Relaxed structures: Fm-3m Pt(110) on Pm-3m Rb3AuO(110)

4 cells of Pt(110) on 1 of Rb3AuO(110), with [1-10] along [001]; the film is strained by −1.8% and −1.8% in the plane and +3.4% along its normal. The learned potential PET-MAD placed the film on the substrate, for up to three pairs of terminations. DFT then relaxed up to 6 Å on each side of the interface, with the rest of the substrate held and the rest of the film rigid, and the same atoms of each slab alone.

The interface (Au6O6Pt36Rb18), relaxed in r2SCAN+rVV10:
66
Lattice="5.4624 0 0 0 7.7249 0 0 0 48" pbc="T T F"
Rb 2.733 2.153 6.575
O 2.725 0.12 8.038
Rb 0.003 7.263 7.987
Au 5.462 3.554 8.336
Rb 2.731 5.566 9.751
Rb 2.735 1.661 10.255
Au 0 0 11.912
Rb 0 3.862 11.912
O 2.731 3.862 11.912
Rb 2.731 1.931 13.844
Rb 2.731 5.794 13.844
Rb 0 0 15.775
O 2.731 0 15.775
Au 0 3.862 15.775
Rb 2.731 1.931 17.706
Rb 2.731 5.794 17.706
Au 0 0 19.637
Rb 0 3.862 19.637
O 2.731 3.862 19.637
Rb 2.731 1.931 21.569
Rb 2.731 5.794 21.569
Rb 0 0 23.5
O 2.731 0 23.5
Au 0 3.862 23.5
Rb 3.003 5.631 25.167
Rb 2.443 1.54 25.709
Rb 0.048 3.487 27.232
O 2.752 3.897 27.16
Au 4.701 0.167 27.706
Rb 1.803 6.284 28.488
Pt 2.964 3.293 28.962
Pt 1.598 1.427 30.147
Pt 4.354 1.389 30.131
Pt 4.339 5.244 30.202
Pt 0.251 7.183 31.364
Pt 2.969 7.164 31.441
Pt 0.27 3.383 31.455
Pt 2.978 3.364 31.565
Pt 1.621 5.3 32.829
Pt 1.627 1.395 32.922
Pt 4.372 5.304 32.933
Pt 4.37 1.4 32.979
Pt 0.288 3.369 34.34
Pt 0.284 7.19 34.337
Pt 3.005 3.358 34.362
Pt 2.998 7.194 34.353
Pt 1.643 1.411 35.783
Pt 4.375 1.411 35.783
Pt 1.643 5.273 35.783
Pt 4.375 5.273 35.783
Pt 0.279 3.342 37.2
Pt 3.01 3.342 37.2
Pt 0.279 7.205 37.2
Pt 3.01 7.205 37.2
Pt 1.646 1.412 38.644
Pt 4.377 1.412 38.644
Pt 1.646 5.275 38.644
Pt 4.377 5.275 38.644
Pt 0.283 3.343 40.148
Pt 3.014 3.343 40.148
Pt 0.283 7.205 40.148
Pt 3.014 7.205 40.148
Pt 1.652 1.412 41.41
Pt 4.383 1.412 41.41
Pt 1.652 5.274 41.41
Pt 4.383 5.274 41.41

The strained slab of Fm-3m Pt(110) alone (Pt36), relaxed in r2SCAN+rVV10:
36
Lattice="5.4624 0 0 0 7.7249 0 0 0 25.6" pbc="T T F"
Pt 1.638 1.407 7.224
Pt 4.369 1.407 7.224
Pt 1.638 5.271 7.224
Pt 4.369 5.271 7.224
Pt 0.271 3.339 8.483
Pt 3.002 3.339 8.483
Pt 0.271 7.201 8.486
Pt 3.002 7.201 8.486
Pt 1.634 1.408 9.975
Pt 4.365 1.408 9.975
Pt 1.634 5.269 9.975
Pt 4.365 5.269 9.975
Pt 0.268 3.338 11.387
Pt 2.999 3.338 11.387
Pt 0.268 7.201 11.388
Pt 2.999 7.201 11.387
Pt 1.633 1.407 12.805
Pt 4.364 1.407 12.805
Pt 1.633 5.27 12.805
Pt 4.364 5.27 12.805
Pt 0.268 3.339 14.222
Pt 3 3.339 14.222
Pt 0.268 7.202 14.222
Pt 3 7.202 14.222
Pt 1.635 1.409 15.666
Pt 4.367 1.409 15.666
Pt 1.635 5.271 15.666
Pt 4.367 5.271 15.666
Pt 0.273 3.34 17.17
Pt 3.004 3.34 17.17
Pt 0.273 7.202 17.17
Pt 3.004 7.202 17.17
Pt 1.642 1.408 18.432
Pt 4.373 1.408 18.432
Pt 1.642 5.271 18.432
Pt 4.373 5.271 18.432
